Relaxed structures from a DFT study of these cases:
- bulk polar (Pca21) Hf0.5Zr0.5O2; ordered alloy, stress-free
- bulk bcc Mo; stress-free
- a shorted capacitor of polar (Pca21) Hf0.5Zr0.5O2 (001) between Mo(110) electrodes; 8 cation planes thick, ordered alloy, bcc Mo strained to fit the film, abrupt single-domain model

They can include metastable forms, forms that only their symmetry keeps from distorting, and reference structures, such as a clean host or a free molecule. Many lattices were held, and may come from another functional. Learned potentials proposed many of the starting structures, and made any amorphous part.

A periodic stack of film and electrode (24 Hf, 55 Mo, 95 O and 24 Zr atoms), relaxed in r2SCAN+rVV10 with its third lattice vector free:
198
Lattice="5.2453 0 0 0.0046 15.1053 0 1.4704 2.6108 31.6252" pbc="T T T"
Hf 5.122 5.014 0.048
O 0.798 1.596 0.573
O 3.401 5.992 0.631
O 3.394 11.036 0.656
O 0.77 11.637 0.717
O 3.477 0.984 0.766
O 0.826 6.609 0.817
O 1.434 3.968 1.086
O 4.023 8.59 1.146
O 4.069 3.613 1.196
O 1.375 9.081 1.195
O 4.026 13.63 1.157
O 1.385 14.12 1.164
Hf 0.187 2.579 2.414
Zr 2.773 5.016 2.449
Zr 2.796 10.04 2.449
Hf 0.185 12.704 2.434
Hf 0.195 7.69 2.505
Zr 2.816 15.018 2.48
O 1.945 1.634 3.126
O 4.58 0.933 3.208
O 4.548 5.988 3.169
O 1.923 6.687 3.207
O 4.569 11.024 3.175
O 1.934 11.728 3.172
O 3.847 3.625 3.696
O 1.198 3.976 3.655
O 3.871 8.659 3.695
O 3.882 13.663 3.717
O 1.231 14.06 3.721
O 1.247 9.05 3.799
Zr 2.48 2.609 4.962
Hf 5.093 4.961 4.958
Zr 2.506 7.668 5.04
Hf 5.065 10.024 4.964
Zr 2.47 12.687 4.998
Hf 5.098 15.021 5.001
O 3.324 0.883 5.658
O 0.712 1.615 5.682
O 3.363 5.934 5.688
O 0.714 6.687 5.679
O 3.284 10.947 5.654
O 0.721 11.641 5.756
O 4.056 3.574 6.225
O 1.408 3.995 6.207
O 4.105 8.658 6.248
O 4.048 13.634 6.251
O 1.399 14.043 6.255
Hf 5.44 2.617 7.494
Zr 2.823 4.947 7.504
Hf 5.449 7.631 7.486
Zr 2.784 9.98 7.505
Hf 5.439 12.692 7.535
Zr 2.815 15.036 7.521
O 4.595 0.904 8.185
O 1.962 1.655 8.167
O 4.591 5.931 8.2
O 1.959 6.662 8.19
O 4.562 11 8.23
O 1.943 11.705 8.235
O 1.229 9.038 8.683
O 3.889 3.573 8.763
O 1.243 3.985 8.758
O 3.87 8.621 8.771
O 3.89 13.659 8.78
O 1.25 14.062 8.785
Zr 2.466 2.613 10.036
Hf 5.094 4.942 10.024
Zr 2.482 7.617 10.022
Hf 5.099 9.982 10.004
Hf 5.101 15.027 10.038
Zr 2.491 12.682 10.053
O 0.684 1.647 10.689
O 3.323 5.913 10.69
O 0.68 6.676 10.689
O 3.312 15.971 10.658
O 3.384 10.979 10.772
O 0.727 11.654 10.785
O 4.031 3.578 11.294
O 1.388 4.005 11.292
O 4.063 8.629 11.301
O 1.417 9.02 11.273
O 4.061 13.644 11.306
O 1.409 14.05 11.297
Hf 5.441 7.636 12.54
Hf 5.441 2.637 12.551
Zr 2.818 4.946 12.573
Zr 2.821 9.969 12.552
Hf 5.462 12.69 12.564
Zr 2.821 15.067 12.553
O 1.993 1.713 13.13
O 1.985 6.728 13.143
O 4.648 15.971 13.135
O 4.608 5.92 13.183
O 1.975 11.697 13.242
O 4.514 11.071 13.499
O 3.9 3.553 13.826
O 1.248 4.022 13.832
O 3.902 8.627 13.838
O 1.257 9.039 13.847
O 3.946 13.665 13.814
O 1.298 14.042 13.806
Zr 2.602 12.677 15.043
Hf 5.092 15.062 15.029
Zr 2.418 2.645 15.095
Hf 5.043 4.94 15.086
Zr 2.431 7.558 15.077
Hf 5.108 9.898 15.123
O 3.251 15.946 15.502
O 5.873 1.69 15.568
O 3.214 5.808 15.564
O 5.854 6.7 15.664
O 1.076 11.474 15.773
O 1.397 13.951 16.23
O 3.929 8.603 16.344
O 3.85 11.219 16.341
O 3.942 3.528 16.386
O 1.234 4.047 16.4
O 4.037 13.739 16.412
O 1.349 8.942 16.48
Hf 5.476 12.565 17.332
Zr 2.729 15.139 17.508
Hf 5.377 2.606 17.574
Hf 5.33 7.648 17.63
Zr 2.773 4.773 17.668
Zr 2.795 9.887 17.659
O 2.045 1.92 17.827
O 4.622 15.888 17.923
O 4.113 6.163 18.043
O 1.474 6.306 18.406
O 1.685 11.437 18.398
O 1.177 13.996 18.651
Mo 2.039 2.247 19.974
Mo 5.954 10.286 20.034
Mo 4.755 15.918 20.028
Mo 1.444 4.905 20.132
Mo 1.325 7.653 20.128
Mo 3.703 8.988 20.147
Mo 3.049 11.779 20.129
Mo 4.361 3.539 20.154
Mo 4.028 6.273 20.158
Mo 5.284 13.116 20.269
Mo 2.444 14.513 20.276
Mo 5.862 2.831 22.238
Mo 3.456 16.594 22.243
Mo 2.982 4.216 22.272
Mo 5.404 5.601 22.279
Mo 2.548 6.962 22.297
Mo 4.96 8.325 22.298
Mo 2.08 9.719 22.269
Mo 4.479 11.05 22.284
Mo 1.581 12.403 22.284
Mo 3.956 13.821 22.296
Mo 1.066 15.231 22.263
Mo 2.042 2.17 24.429
Mo 4.421 3.53 24.446
Mo 2.506 14.507 24.449
Mo 4.887 15.901 24.432
Mo 1.565 4.882 24.458
Mo 3.971 6.266 24.469
Mo 6.374 7.653 24.465
Mo 3.498 9.012 24.487
Mo 5.877 10.371 24.475
Mo 3.025 11.749 24.464
Mo 5.399 13.125 24.46
Mo 5.84 2.85 26.641
Mo 2.506 6.916 26.634
Mo 3.942 13.806 26.605
Mo 6.365 15.197 26.6
Mo 3.486 16.555 26.596
Mo 2.998 4.224 26.656
Mo 5.387 5.55 26.67
Mo 4.892 8.302 26.666
Mo 2.07 9.738 26.697
Mo 4.434 11.085 26.682
Mo 1.555 12.438 26.689
Mo 4.882 15.776 28.646
Mo 2.142 17.302 28.648
Mo 6.393 7.642 28.748
Mo 3.582 8.963 28.696
Mo 5.352 13.219 28.736
Mo 3.9 6.143 28.841
Mo 4.465 3.419 28.882
Mo 1.415 4.745 28.909
Mo 5.852 10.271 28.921
Mo 3.011 11.934 28.868
Mo 2.451 14.494 28.851
O 2.812 7.593 30.111
O 5.61 6.329 30.239
O 4.855 11.801 30.237
O 2.18 16.077 30.358
O 4.777 16.94 30.393
O 2.109 10.968 30.459
Zr 3.895 15.325 31.541
Hf 6.53 17.614 31.518
Zr 4.051 5.163 31.601
Zr 3.91 10.274 31.563
Hf 6.533 12.617 31.579
